Relaxed structures: Fm-3m SrS(100) on R-3m RbYS2(10-14)

2 cells of SrS(100) on 1 of RbYS2(10-14), with [011] along [1-210]; the film is strained by +4.9% and −5.0% in the plane and +0.0% along its normal. The learned potential PET-MAD placed the film on the substrate, for up to three pairs of terminations. DFT then relaxed up to 6 Å on each side of the interface, with the rest of the substrate held and the rest of the film rigid, and the same atoms of each slab alone.

The interface (7 Rb, 26 S, 12 Sr and 7 Y atoms), relaxed in r2SCAN+rVV10:
52
Lattice="4.0475 0 0 0 8.9362 0 0 0 50.4" pbc="T T F"
Rb 0.006 6.787 7.12
S 2.026 0.532 7.161
Y 4.047 2.256 7.596
S 2.025 4.167 7.585
S 0.001 2.355 10.235
Y 2.023 4.265 10.344
Rb 2.026 8.656 10.336
S 0 6.103 10.557
S 2.024 4.202 13.124
Rb 0 1.603 13.348
Y 0 6.071 13.348
S 2.024 7.941 13.572
S 0 6.035 16.112
Rb 2.024 3.437 16.336
Y 2.024 7.905 16.336
S 0 0.838 16.559
S 2.024 7.868 19.1
Y 0 0.802 19.323
Rb 0 5.27 19.323
S 2.024 2.671 19.547
S 0.001 0.748 22.066
Y 2.025 2.612 22.328
Rb 2.023 7.055 22.264
S 0.002 4.452 22.55
S 2.029 2.575 25.163
Rb 0.012 8.894 25.172
Y 0.005 4.494 25.329
S 2.029 6.304 25.392
Sr 2.027 2.144 28.233
S 0.004 4.386 28.165
Sr 2.027 6.68 28.289
S 0.003 8.893 28.351
S 2.028 2.191 31.253
Sr 0.005 4.4 31.255
S 2.028 6.621 31.274
Sr 0.005 8.881 31.282
Sr 2.028 2.172 34.268
S 0.004 4.406 34.268
Sr 2.028 6.64 34.268
S 0.004 8.874 34.268
S 2.028 2.172 37.281
Sr 0.004 4.406 37.281
S 2.028 6.64 37.281
Sr 0.004 8.874 37.281
Sr 2.035 2.176 40.294
S 0.009 4.411 40.277
Sr 2.035 6.644 40.294
S 0.009 8.879 40.277
Sr 0.011 4.408 43.229
Sr 0.011 8.876 43.229
S 2.034 2.175 43.279
S 2.034 6.643 43.279

The strained slab of Fm-3m SrS(100) alone (12 S and 12 Sr atoms), relaxed in r2SCAN+rVV10:
24
Lattice="4.0475 0 0 0 8.9362 0 0 0 28.8" pbc="T T F"
Sr 2.032 2.17 6.946
S 0.008 4.405 6.896
Sr 2.032 6.638 6.946
S 0.008 8.873 6.896
S 2.027 2.172 9.897
Sr 0.004 4.405 9.879
S 2.027 6.64 9.897
Sr 0.004 8.873 9.879
Sr 2.027 2.17 12.893
S 0.003 4.404 12.893
Sr 2.027 6.638 12.893
S 0.003 8.872 12.893
S 2.027 2.17 15.906
Sr 0.003 4.404 15.906
S 2.027 6.638 15.906
Sr 0.003 8.872 15.906
Sr 2.034 2.174 18.919
S 0.008 4.408 18.902
Sr 2.034 6.642 18.919
S 0.008 8.876 18.902
S 2.033 2.172 21.904
Sr 0.01 4.405 21.854
S 2.033 6.64 21.904
Sr 0.01 8.873 21.854
